Relaxed structures: Ia-3d Y3Al5O12(110) on Pm-3m BaSnO3(110)

1 cell of Y3Al5O12(110) on 4 of BaSnO3(110), with [1-11] along [1-12]; the film is strained by −2.6% and −2.6% in the plane and +1.9% along its normal. The learned potential PET-MAD placed the film on the substrate, for up to three pairs of terminations. DFT then relaxed up to 6 Å on each side of the interface, with the rest of the substrate held and the rest of the film rigid, and the same atoms of each slab alone.

The interface (50 Al, 28 Ba, 204 O, 28 Sn and 30 Y atoms), relaxed in r2SCAN+rVV10:
340
Lattice="8.2465 5.8312 0 -8.2465 5.8312 0 0 0 56" pbc="T T F"
O -6.184 4.471 6.639
O -2.061 4.471 6.639
O 2.063 4.471 6.639
O 6.186 4.47 6.639
Ba -4.122 5.684 7.647
Ba 0.001 5.684 7.647
Ba 4.124 5.684 7.647
Ba 0.001 11.515 7.647
O 0.001 2.621 7.791
O -4.122 8.452 7.791
O 0.001 8.452 7.791
O 4.124 8.452 7.791
Sn -2.06 2.974 7.888
Sn 2.063 2.974 7.888
Sn -2.06 8.805 7.888
Sn 2.063 8.805 7.888
O -6.185 7.136 9.086
O -2.061 7.136 9.086
O 2.062 7.136 9.086
O 6.185 7.136 9.086
O -2.065 4.23 9.459
O 2.058 4.23 9.459
O -2.065 10.061 9.459
O 2.058 10.061 9.459
O -0.001 0.017 10.718
Sn -6.185 5.826 10.722
O -4.124 5.848 10.718
Sn -2.062 5.826 10.722
O -0.001 5.848 10.718
Sn 2.061 5.826 10.722
O 4.123 5.848 10.718
Sn 6.184 5.826 10.722
Ba -0.002 2.889 10.769
Ba -4.126 8.72 10.769
Ba -0.003 8.72 10.769
Ba 4.121 8.72 10.769
O -2.062 1.458 12.191
O 2.062 1.458 12.191
O -6.185 4.373 12.191
O -2.062 4.373 12.191
O 2.062 4.373 12.191
O 6.185 4.373 12.191
O -2.062 7.289 12.191
O 2.062 7.289 12.191
Ba 0 0 13.649
O -4.123 2.916 13.649
Sn -2.062 2.916 13.649
O 0 2.916 13.649
Sn 2.062 2.916 13.649
O 4.123 2.916 13.649
Ba -4.123 5.831 13.649
Ba 0 5.831 13.649
Ba 4.123 5.831 13.649
Sn -2.062 8.747 13.649
O 0 8.747 13.649
Sn 2.062 8.747 13.649
O -2.062 1.458 15.107
O 2.062 1.458 15.107
O -6.185 4.373 15.107
O -2.062 4.373 15.107
O 2.062 4.373 15.107
O 6.185 4.373 15.107
O -2.062 7.289 15.107
O 2.062 7.289 15.107
O 0 0 16.564
Ba -4.123 2.916 16.564
Ba 0 2.916 16.564
Ba 4.123 2.916 16.564
Sn -6.185 5.831 16.564
O -4.123 5.831 16.564
Sn -2.062 5.831 16.564
O 0 5.831 16.564
Sn 2.062 5.831 16.564
O 4.123 5.831 16.564
Sn 6.185 5.831 16.564
Ba 0 8.747 16.564
O -2.062 1.458 18.022
O 2.062 1.458 18.022
O -6.185 4.373 18.022
O -2.062 4.373 18.022
O 2.062 4.373 18.022
O 6.185 4.373 18.022
O -2.062 7.289 18.022
O 2.062 7.289 18.022
Ba 0 0 19.48
O -4.123 2.916 19.48
Sn -2.062 2.916 19.48
O 0 2.916 19.48
Sn 2.062 2.916 19.48
O 4.123 2.916 19.48
Ba -4.123 5.831 19.48
Ba 0 5.831 19.48
Ba 4.123 5.831 19.48
Sn -2.062 8.747 19.48
O 0 8.747 19.48
Sn 2.062 8.747 19.48
O -2.062 1.458 20.938
O 2.062 1.458 20.938
O -6.185 4.373 20.938
O -2.062 4.373 20.938
O 2.062 4.373 20.938
O 6.185 4.373 20.938
O -2.062 7.289 20.938
O 2.062 7.289 20.938
Ba 4.17 2.989 22.252
O 0.022 5.782 22.315
O 4.11 5.854 22.331
O -0.005 0.042 22.362
Ba -0.015 2.901 22.356
Sn -6.239 5.808 22.372
Sn -2.014 5.808 22.371
O -4.147 5.902 22.391
Sn 6.162 5.861 22.446
Ba 0.045 8.732 22.371
Ba 4.072 8.659 22.426
Sn 2.066 5.847 22.459
O -2.004 10.085 23.629
O -1.979 4.26 23.78
O 2.096 10.173 23.769
O 1.874 4.308 23.856
O -1.9 7.105 23.917
O 1.927 7.288 23.905
O -1.882 1.466 23.987
O 1.685 1.456 24.268
O -4.059 8.286 24.881
Ba -4.247 5.706 24.978
Sn -2.041 8.723 25.113
O -0.038 8.847 25.122
Sn 2.382 3.033 25.294
O 4.068 8.525 25.267
Sn -2.211 2.998 25.368
Ba 0.037 5.85 25.45
Sn 1.996 8.732 25.449
Ba -0.153 11.504 25.447
O 5.529 4.276 26.353
O -2.355 4.639 26.518
O -0.849 2.181 26.614
O -5.998 4.605 26.553
O 2.001 4.233 26.77
O 1.576 7.518 27.011
O -1.969 7.629 27.024
Ba 4.318 6.423 27.096
Al -3.076 9.004 27.676
Y -3.256 5.969 27.94
O -4.422 7.878 27.92
O -0.331 9.764 28.207
Al -0.368 1.824 28.328
O 1.288 1.234 28.402
Al 1.646 4.636 28.478
O 0.005 5.243 28.475
Y -0.123 7.61 28.54
Y -6.709 4.874 28.6
O 6.826 6.376 28.879
O 5.226 4.248 28.999
O 2.754 5.869 29.044
O 4.378 7.97 28.997
O -4.819 5.814 29.479
Al -5.479 7.619 29.522
O -1.921 6.386 29.555
Al -1.341 10.508 29.639
O -0.668 2.972 29.653
O 2.069 3.473 29.735
Al -1.147 4.7 29.812
Al 2.897 7.519 29.863
O 2.494 9.303 30.276
O -1.107 8.742 30.414
O 1.131 7.216 30.493
O 0.297 10.905 30.548
Y -2.376 1.73 30.568
O -2.779 4.157 30.592
Al -4.475 4.608 30.718
Y 3.821 4.634 30.692
O -3.984 8.119 30.673
Al -2.327 7.59 30.794
O 5.963 5.292 31.221
O 3.743 6.921 31.325
O -6.254 7.221 31.31
O -0.468 5.013 31.425
Y 0.77 3.177 31.85
Al -7.519 6.135 31.84
Al 0.798 6.143 31.848
Y 0.697 9.063 31.823
O -0.518 1.42 32.284
O 2.016 4.997 32.282
O -4.507 5.204 32.386
O -2.285 6.967 32.436
O -2.779 2.386 32.908
O 4.275 4.029 32.926
Y -2.357 4.645 32.898
Al 5.891 4.687 32.864
Y -4.435 7.565 32.869
Al 3.861 7.577 32.927
O 0.346 7.205 33.149
O -7.11 5.053 33.155
O 2.615 8.759 33.267
O -1.147 9.309 33.273
O 2.106 2.918 33.811
O -0.629 3.478 33.812
Al -1.323 1.741 33.979
Al -5.447 4.657 33.978
Al 2.799 4.657 33.978
Al -1.323 7.573 33.977
O 6.228 5.834 34.146
O 3.494 6.395 34.145
O -1.516 5.842 34.686
O -5.254 6.387 34.687
O -3.782 4.275 34.813
O -2.989 7.954 34.813
O 0.155 1.134 35.01
O 1.321 5.263 35.01
Al 1.78 1.753 35.075
Al -0.305 4.644 35.076
Y 1.777 7.569 35.06
Y -0.303 10.49 35.061
O -0.362 8.159 35.531
O 1.839 9.9 35.531
O -2.114 2.098 35.686
O 3.589 4.3 35.684
Al -3.385 3.205 36.136
Y -3.384 6.114 36.135
Y 4.862 6.114 36.136
Al -3.389 9.023 36.136
O 3.593 7.929 36.588
O -2.119 10.128 36.588
O 1.836 2.332 36.741
O -0.36 4.066 36.742
Y -0.303 1.738 37.211
Al -6.468 4.643 37.197
Y 1.779 4.659 37.211
Al -0.303 7.585 37.198
O 1.325 6.967 37.262
O 0.151 11.091 37.262
O -2.989 4.278 37.459
O -3.782 7.949 37.459
O -5.254 5.839 37.585
O -1.517 6.389 37.586
O 3.497 5.832 38.127
O 6.224 6.394 38.125
Al -1.324 4.656 38.294
Al -5.447 7.571 38.294
Al 2.799 7.571 38.294
Al -1.324 10.487 38.294
O -0.626 8.749 38.462
O 2.1 9.31 38.462
O -1.13 2.923 39.003
O 2.605 3.473 39.002
O 1.134 1.362 39.129
O 0.341 5.034 39.13
O 5.448 4.05 39.325
O 4.274 8.175 39.325
Al -2.344 1.727 39.391
Y -4.426 4.652 39.377
Al 3.82 4.668 39.391
Y -2.345 7.574 39.377
O -2.287 5.247 39.846
O -4.483 6.981 39.846
O 2.006 7.214 40.001
O -0.53 10.845 40
Y 0.738 3.199 40.452
Al -7.508 6.121 40.451
Al 0.738 6.107 40.451
Y 0.737 9.03 40.452
O -6.238 5.014 40.902
O -0.532 7.214 40.904
O 3.763 5.243 41.058
O 5.962 6.984 41.058
Al -2.344 4.67 41.513
Y 5.901 4.653 41.527
Al -4.428 7.559 41.512
Y 3.821 7.574 41.527
O -3.97 4.05 41.578
O -2.802 8.178 41.578
O 0.342 1.359 41.775
O 1.135 5.038 41.775
O 2.608 2.927 41.901
O -1.132 3.472 41.9
O 2.106 8.75 42.442
O -0.629 9.309 42.444
Al -1.323 1.742 42.609
Al -5.447 4.657 42.609
Al 2.799 4.657 42.61
Al -1.323 7.572 42.61
O -2.018 5.834 42.778
O -4.752 6.395 42.777
O 6.731 5.842 43.317
O 2.993 6.387 43.319
O -2.989 2.123 43.445
O 4.465 4.275 43.445
Y 1.775 1.741 43.71
Y -0.264 4.642 43.696
O -6.928 5.283 43.66
O 0.168 6.944 43.664
Al 1.792 7.598 43.739
Al -0.308 10.483 43.702
O -0.343 2.327 44.189
O 1.85 4.074 44.181
O -4.67 4.312 44.298
O -2.096 7.917 44.297
Al -3.416 3.196 44.723
Y -3.369 6.105 44.674
Y 4.824 6.108 44.803
Al -3.347 9.046 44.751
O -2.128 4.293 45.145
O -4.582 7.882 45.147
O -0.413 9.876 45.334
O 1.835 8.207 45.405
Y -0.34 7.59 45.814
Al -0.273 1.765 45.896
Al 1.834 4.586 45.892
Y -6.561 4.716 45.888
O 1.388 1.175 45.951
O 0.179 5.2 46.011
O 5.212 4.284 46.065
O 4.436 8.099 46.143
O 2.966 5.87 46.242
O 6.688 6.427 46.175
O -4.717 5.804 46.74
Al -1.389 4.531 46.787
O -1.974 6.306 46.786
Al -5.21 7.63 46.843
O 2.354 3.414 47.042
Al 2.802 7.562 46.997
Al -1.454 10.541 46.956
O -0.715 2.913 47.113
O -1.271 8.773 47.581
O 1.072 7.333 47.74
O 0.291 10.806 47.655
Al -4.235 4.503 47.75
O 2.587 9.377 47.837
Y 5.798 7.475 48.01
O -2.649 4.11 48.148
Al -2.254 7.407 48.164
O -3.934 7.914 48.179
Y 3.695 4.75 48.27
O 3.768 7.013 48.428
O 5.902 5.322 48.465
Y 0.481 9.159 48.805
Al 0.555 6.119 48.909
O 1.731 5.036 49.36
O -0.963 6.875 49.366

The strained slab of Ia-3d Y3Al5O12(110) alone (50 Al, 120 O and 30 Y atoms), relaxed in r2SCAN+rVV10:
200
Lattice="8.2465 5.8312 0 -8.2465 5.8312 0 0 0 35.84" pbc="T T F"
O -1.863 7.594 6.761
Y -3.239 6.138 7.473
Al -2.594 9.021 7.555
O -4.156 7.985 7.739
O 1.752 8.447 7.838
O -0.762 9.73 7.822
O 1.478 1.178 8.06
O -0.098 5.138 8.139
Y -0.123 7.559 8.245
Y 1.425 10.485 8.38
Al 1.545 4.795 8.47
Al -0.034 1.68 8.611
O 5.152 4.414 8.641
O 2.728 5.964 8.613
O 6.938 6.434 8.711
O 4.444 8.298 8.696
O -4.78 5.744 9.032
O -2.004 6.328 9.248
Al -5.343 7.605 9.212
Al 2.843 7.73 9.181
O 2.093 3.462 9.388
Al -1.448 10.56 9.396
O -0.584 3.002 9.548
Al -1.218 4.707 9.611
O -1.168 8.737 10.082
O 2.447 9.39 10.139
Y -2.519 1.801 10.219
O 1.035 7.168 10.205
O 0.263 10.87 10.217
O -2.754 4.162 10.421
Al -4.452 4.624 10.39
Y 3.803 4.743 10.359
O -3.985 8.113 10.404
Al -2.338 7.55 10.505
O 1.941 1.373 10.922
O 5.922 5.306 10.945
O 3.661 6.983 10.91
O -0.471 5.019 11.18
Al -7.521 6.098 11.541
Y 0.699 9.009 11.541
Y 0.737 3.164 11.636
Al 0.796 6.143 11.584
O -0.503 1.379 12.021
O 2.015 4.985 11.983
O -4.518 5.244 12.079
O -2.284 6.954 12.149
O -2.811 2.347 12.61
O 4.253 4.023 12.625
Y -2.402 4.619 12.641
Al 5.866 4.675 12.58
Al 3.816 7.543 12.569
Y -4.432 7.565 12.585
O 0.346 7.194 12.889
O 1.129 10.857 12.852
O 2.605 8.744 12.988
O -1.167 9.297 12.973
O 2.093 2.905 13.518
O -0.642 3.465 13.519
Al -1.336 1.727 13.685
Al -5.46 4.644 13.685
Al 2.786 4.643 13.685
Al -1.336 7.559 13.684
O 6.215 5.821 13.853
O 3.481 6.381 13.852
O -1.529 5.829 14.393
O -5.267 6.373 14.394
O -3.795 4.261 14.52
O -3.002 7.94 14.52
O 0.142 1.12 14.717
O 1.308 5.249 14.716
Al 1.767 1.74 14.782
Al -0.318 4.63 14.783
Y 1.764 7.556 14.767
Y -0.316 10.476 14.768
O -0.375 8.145 15.238
O 1.826 9.887 15.238
O -2.127 2.085 15.393
O 3.576 4.286 15.391
Al -3.398 3.191 15.843
Y -3.397 6.1 15.842
Y 4.85 6.101 15.843
Al -3.402 9.009 15.843
O 3.58 7.915 16.295
O -2.132 10.115 16.295
O 1.823 2.319 16.448
O -0.373 4.052 16.449
Y -0.316 1.724 16.918
Al -6.481 4.63 16.904
Y 1.766 4.646 16.918
Al -0.316 7.571 16.904
O 1.312 6.953 16.969
O 0.138 11.077 16.969
O -3.002 4.264 17.165
O -3.795 7.936 17.165
O -5.267 5.825 17.292
O -1.53 6.376 17.293
O 3.484 5.819 17.834
O 6.211 6.381 17.832
Al -1.337 4.643 18.001
Al -5.46 7.558 18.001
Al 2.786 7.558 18
Al -1.337 10.473 18.001
O -0.639 8.735 18.169
O 2.087 9.296 18.169
O -1.143 2.909 18.71
O 2.592 3.459 18.709
O 1.121 1.349 18.835
O 0.328 5.02 18.837
O 5.435 4.037 19.032
O 4.261 8.162 19.032
Al -2.357 1.714 19.098
Y -4.439 4.639 19.084
Al 3.807 4.655 19.098
Y -2.358 7.561 19.084
O -2.3 5.234 19.553
O -4.496 6.968 19.553
O 1.993 7.2 19.708
O -0.543 10.832 19.706
Y 0.725 3.185 20.159
Al -7.521 6.108 20.158
Al 0.725 6.094 20.158
Y 0.724 9.017 20.159
O -6.251 5 20.609
O -0.545 7.201 20.611
O 3.749 5.229 20.765
O 5.949 6.971 20.765
Y 5.888 4.64 21.234
Al -2.357 4.656 21.22
Al -4.441 7.545 21.219
Y 3.807 7.561 21.233
O -3.982 4.037 21.285
O -2.815 8.165 21.285
O 0.329 1.345 21.482
O 1.122 5.025 21.482
O 2.595 2.913 21.608
O -1.145 3.458 21.607
O 2.093 8.736 22.149
O -0.642 9.296 22.151
Al -1.336 1.728 22.316
Al -5.46 4.643 22.316
Al 2.786 4.644 22.317
Al -1.336 7.558 22.317
O -2.031 5.821 22.484
O -4.765 6.381 22.484
O 6.718 5.829 23.024
O 2.98 6.373 23.025
O 4.452 4.261 23.152
O 5.244 7.94 23.152
Y 1.762 1.728 23.417
Y -0.277 4.628 23.402
O -6.941 5.269 23.367
O 0.155 6.93 23.371
Al 1.779 7.585 23.445
Al -0.321 10.469 23.409
O -0.356 2.313 23.896
O 1.837 4.061 23.888
O -4.683 4.298 24.005
O -2.11 7.904 24.004
Al -3.429 3.182 24.43
Y -3.382 6.092 24.381
Y 4.811 6.095 24.51
Al -3.36 9.033 24.458
O -2.141 4.279 24.852
O -4.595 7.868 24.853
O -0.426 9.862 25.041
O 1.822 8.193 25.111
Y -0.353 7.576 25.521
Al -0.286 1.751 25.603
Al 1.821 4.572 25.599
Y -6.574 4.702 25.594
O 1.375 1.162 25.658
O 0.166 5.187 25.718
O 5.199 4.271 25.772
O 4.423 8.085 25.85
O 2.953 5.856 25.949
O 6.675 6.413 25.882
O -4.731 5.791 26.447
Al -1.402 4.518 26.494
O -1.987 6.292 26.493
Al -5.223 7.616 26.55
O 2.341 3.4 26.749
Al 2.789 7.549 26.704
Al -1.467 10.527 26.662
O -0.728 2.899 26.82
O -1.284 8.759 27.287
O 1.059 7.32 27.447
O 0.278 10.792 27.362
Al -4.248 4.489 27.457
O 2.574 9.363 27.544
Y 5.785 7.462 27.717
O -2.662 4.097 27.855
Al -2.267 7.393 27.871
O -3.947 7.901 27.886
Y 3.682 4.736 27.977
O 3.755 6.999 28.135
O 5.888 5.308 28.172
Y 0.468 9.145 28.512
Al 0.542 6.106 28.616
O 1.718 5.022 29.067
O -0.976 6.862 29.073
